Relaxed surfaces of Mo3OsPt2 (Pmma)

Miller indices refer to the conventional cell with roughly a = 4.5 Å, b = 8.3 Å, c = 4.9 Å. A slab's termination, or an adsorbate's site, needn't be the most stable one. Unless it was free, the lattice is the bulk crystal's, which may come from another functional.

A (100) slab (12 Mo, 4 Os and 8 Pt atoms), relaxed in r2SCAN:
24
Lattice="4.8769 0 0 0 8.2785 0 0 0 21.2739" pbc="T T F"
Pt 3.293 1.388 7.254
Pt 3.293 6.89 7.254
Mo 0.8 0 7.374
Mo 0.826 2.834 7.407
Os 3.355 4.139 7.372
Mo 0.826 5.444 7.407
Mo 4.056 0 9.37
Mo 4.069 2.821 9.448
Mo 4.069 5.457 9.448
Os 1.538 4.139 9.534
Pt 1.589 1.362 9.571
Pt 1.589 6.917 9.571
Pt 3.288 1.362 11.703
Os 3.339 4.139 11.74
Pt 3.288 6.917 11.703
Mo 0.808 2.821 11.826
Mo 0.808 5.457 11.826
Mo 0.821 0 11.904
Mo 4.077 0 13.9
Mo 4.051 2.834 13.867
Os 1.522 4.139 13.902
Mo 4.051 5.444 13.867
Pt 1.584 1.388 14.02
Pt 1.584 6.89 14.02

A (100) slab with H2O added as an adsorbate (2 H, 24 Mo, 1 O, 8 Os and 16 Pt atoms), relaxed in r2SCAN with the first 24 atoms held:
51
Lattice="4.8769 8.2785 0 -4.8769 8.2785 0 0 0 21.2739" pbc="T T F"
Pt -1.584 6.89 6.004
Pt 3.293 6.89 6.004
Pt -1.584 9.667 6.004
Pt 3.293 9.667 6.004
Os -1.522 4.139 6.122
Mo -4.077 8.278 6.124
Mo 0.8 8.278 6.124
Os -1.522 12.418 6.122
Mo 0.826 2.834 6.157
Mo 0.826 5.444 6.157
Mo 0.826 11.113 6.157
Mo 0.826 13.723 6.157
Mo -0.821 8.278 8.12
Mo 4.056 8.278 8.12
Mo -0.808 2.821 8.198
Mo -0.808 5.457 8.198
Mo -0.808 11.1 8.198
Mo -0.808 13.735 8.198
Os 1.538 4.139 8.284
Pt -3.288 6.917 8.321
Pt 1.589 6.917 8.321
Pt -3.288 9.64 8.321
Pt 1.589 9.64 8.321
Os 1.538 12.418 8.284
Pt 3.289 6.915 10.449
Os -1.537 4.142 10.49
Pt -1.588 6.923 10.454
Pt -1.587 9.638 10.453
Pt 3.289 9.641 10.451
Os -1.537 12.415 10.492
Mo 0.809 2.824 10.576
Mo 0.814 5.454 10.565
Mo -4.049 8.277 10.646
Mo 0.812 11.104 10.57
Mo 0.809 13.735 10.573
Mo 0.81 8.276 10.683
Mo -0.822 2.839 12.618
Mo -0.814 5.447 12.606
Mo 4.092 8.276 12.645
Mo -0.817 11.113 12.614
Mo -0.821 13.723 12.618
Os 1.524 4.141 12.654
Mo -0.846 8.283 12.706
Os 1.528 12.421 12.653
Pt -3.3 6.887 12.773
Pt 1.622 6.882 12.766
Pt -3.302 9.67 12.769
Pt 1.616 9.675 12.759
O -0.637 8.254 14.96
H 0.209 7.794 15.088
H -1.328 7.683 15.322

A (100) slab with NH3 added as an adsorbate (3 H, 24 Mo, 1 N, 8 Os and 16 Pt atoms), relaxed in r2SCAN with the first 24 atoms held:
52
Lattice="4.8769 8.2785 0 -4.8769 8.2785 0 0 0 21.2739" pbc="T T F"
Pt -1.584 6.89 6.004
Pt 3.293 6.89 6.004
Pt -1.584 9.667 6.004
Pt 3.293 9.667 6.004
Os -1.522 4.139 6.122
Mo -4.077 8.278 6.124
Mo 0.8 8.278 6.124
Os -1.522 12.418 6.122
Mo 0.826 2.834 6.157
Mo 0.826 5.444 6.157
Mo 0.826 11.113 6.157
Mo 0.826 13.723 6.157
Mo -0.821 8.278 8.12
Mo 4.056 8.278 8.12
Mo -0.808 2.821 8.198
Mo -0.808 5.457 8.198
Mo -0.808 11.1 8.198
Mo -0.808 13.735 8.198
Os 1.538 4.139 8.284
Pt -3.288 6.917 8.321
Pt 1.589 6.917 8.321
Pt -3.288 9.64 8.321
Pt 1.589 9.64 8.321
Os 1.538 12.418 8.284
Pt 3.291 6.921 10.45
Pt 3.291 9.636 10.45
Os -1.537 4.137 10.49
Pt -1.588 6.915 10.45
Pt -1.588 9.642 10.451
Os -1.537 12.42 10.49
Mo 0.814 2.826 10.567
Mo 0.81 5.457 10.575
Mo 0.831 8.279 10.645
Mo 0.81 11.1 10.575
Mo 0.814 13.731 10.567
Mo -4.068 8.279 10.69
Mo -0.817 2.834 12.607
Mo -0.82 5.439 12.619
Mo -0.782 8.279 12.641
Mo -0.82 11.118 12.619
Mo -0.817 13.723 12.607
Os 1.524 4.141 12.655
Mo 4.025 8.279 12.727
Os 1.523 12.416 12.655
Pt -3.255 6.879 12.759
Pt 1.576 6.887 12.775
Pt -3.255 9.678 12.759
Pt 1.576 9.67 12.775
N 4.196 8.281 14.99
H -0.173 0.822 15.305
H -0.176 15.74 15.31
H 3.271 8.285 15.408

A (100) slab with NH3 added as an adsorbate (3 H, 24 Mo, 1 N, 8 Os and 16 Pt atoms), relaxed in r2SCAN with the first 24 atoms held:
52
Lattice="4.8769 8.2785 0 -4.8769 8.2785 0 0 0 21.2739" pbc="T T F"
Pt -1.584 6.89 6.004
Pt 3.293 6.89 6.004
Pt -1.584 9.667 6.004
Pt 3.293 9.667 6.004
Os -1.522 4.139 6.122
Mo -4.077 8.278 6.124
Mo 0.8 8.278 6.124
Os -1.522 12.418 6.122
Mo 0.826 2.834 6.157
Mo 0.826 5.444 6.157
Mo 0.826 11.113 6.157
Mo 0.826 13.723 6.157
Mo -0.821 8.278 8.12
Mo 4.056 8.278 8.12
Mo -0.808 2.821 8.198
Mo -0.808 5.457 8.198
Mo -0.808 11.1 8.198
Mo -0.808 13.735 8.198
Os 1.538 4.139 8.284
Pt -3.288 6.917 8.321
Pt 1.589 6.917 8.321
Pt -3.288 9.64 8.321
Pt 1.589 9.64 8.321
Os 1.538 12.418 8.284
Os -1.54 4.139 10.48
Pt -1.596 6.916 10.455
Pt 3.283 6.917 10.451
Pt -1.594 9.64 10.451
Pt 3.281 9.642 10.455
Os -1.553 12.418 10.496
Mo 0.817 2.828 10.583
Mo 0.817 5.451 10.583
Mo -4.061 8.278 10.648
Mo 0.816 8.279 10.648
Mo 0.807 11.101 10.571
Mo 0.807 13.735 10.57
Mo -0.844 2.797 12.581
Mo -0.844 5.481 12.581
Mo -0.8 11.088 12.603
Mo -0.799 13.747 12.603
Os 1.569 4.138 12.714
Mo -0.796 8.278 12.655
Mo 4.081 8.28 12.655
Os 1.53 12.418 12.658
Pt -3.286 6.889 12.771
Pt 1.587 6.907 12.768
Pt -3.289 9.65 12.767
Pt 1.591 9.668 12.771
N 1.507 4.133 14.94
H 0.565 4.168 15.316
H 2.014 4.939 15.292
H -2.928 11.562 15.279
